Trigonal Ni3GaVSe8 from first principles

This crystal was derived from Mn3GaVSe8 (R3m; itself a constructed crystal) by replacing Mn by Ni.

The geometry is from PBEsol (VASP, 500 eV cutoff) under symmetry constraints. Values from the machine-learned potential PET-OMat-S follow a separate relaxation.

Computing times, on virtual CPUs of a shared Intel Xeon server
Method | k-points | One run
PBEsol (VASP) | 5×5×5 | not given
r2SCAN (GPAW) | 5×5×5 | 20 min on 6 CPUs
HSE06 (VASP) | 3×3×3 | not given
PET-OMat-S | n/a | under 1 s on 1 CPU
PBEsol+DMFT (w2dynamics) | 6×6×6 | not given
One run is the wall time to compute the 13-atom cell from scratch, at fixed geometry with those k-points, plus any analysis of its bands, orbitals and charges, which differs between methods. DMFT's k-points and times are for primitive cells, which can have fewer atoms, and one run covers its bands and all the iterations of its loop.

The properties listed below are for a state with no moment on Ni. The density of states is a broadened average over interpolated bands, and can be 20% or more from the value at the Fermi level itself.

The crystal is trigonal (R3m). Its primitive cell in POSCAR format:
Ni3GaVSe8
1.0
0 -4.1213 5.5214
3.5692 2.0607 5.5214
-3.5692 2.0607 5.5214
V Ni Ga Se
1 3 1 8
Direct
0.1257 0.1257 0.1257
0.1551 0.6865 0.1551
0.1551 0.1551 0.6865
0.6865 0.1551 0.1551
0.541 0.541 0.541
0.3985 0.3985 0.3985
0.9154 0.9154 0.9154
0.3921 0.9561 0.3921
0.3921 0.3921 0.9561
0.9561 0.3921 0.3921
0.9009 0.4221 0.9009
0.9009 0.9009 0.4221
0.4221 0.9009 0.9009

Method | Formation energy (eV/atom) | Volume per atom (Å³) | Bulk modulus (GPa) | Density of states within 0.4 eV of E_F (states/eV per atom)
PBEsol | −0.422 | 18.74 | n/a | 0.53
PET-OMat-S | −0.382 | 20.05 | 51 | n/a

It has no band gap in PBEsol, and the states at the Fermi level are mainly Ni d and Se p. Dynamical mean-field theory (PBEsol+DMFT in w2dynamics; U = 8.5 eV and J = 0.93 eV on Ni d; U = 4.9 eV and J = 0.64 eV on V d; a static U of 3 eV on Se p) describes the paramagnet at 600 K. Such results depend on U and J, and some true Mott insulators stay metals. The paramagnet is a Fermi liquid. It has a mass enhancement of 1.3 and no large unscreened d moment.

At 0 K, PET-OMat-S finds no imaginary vibration at the zone centre.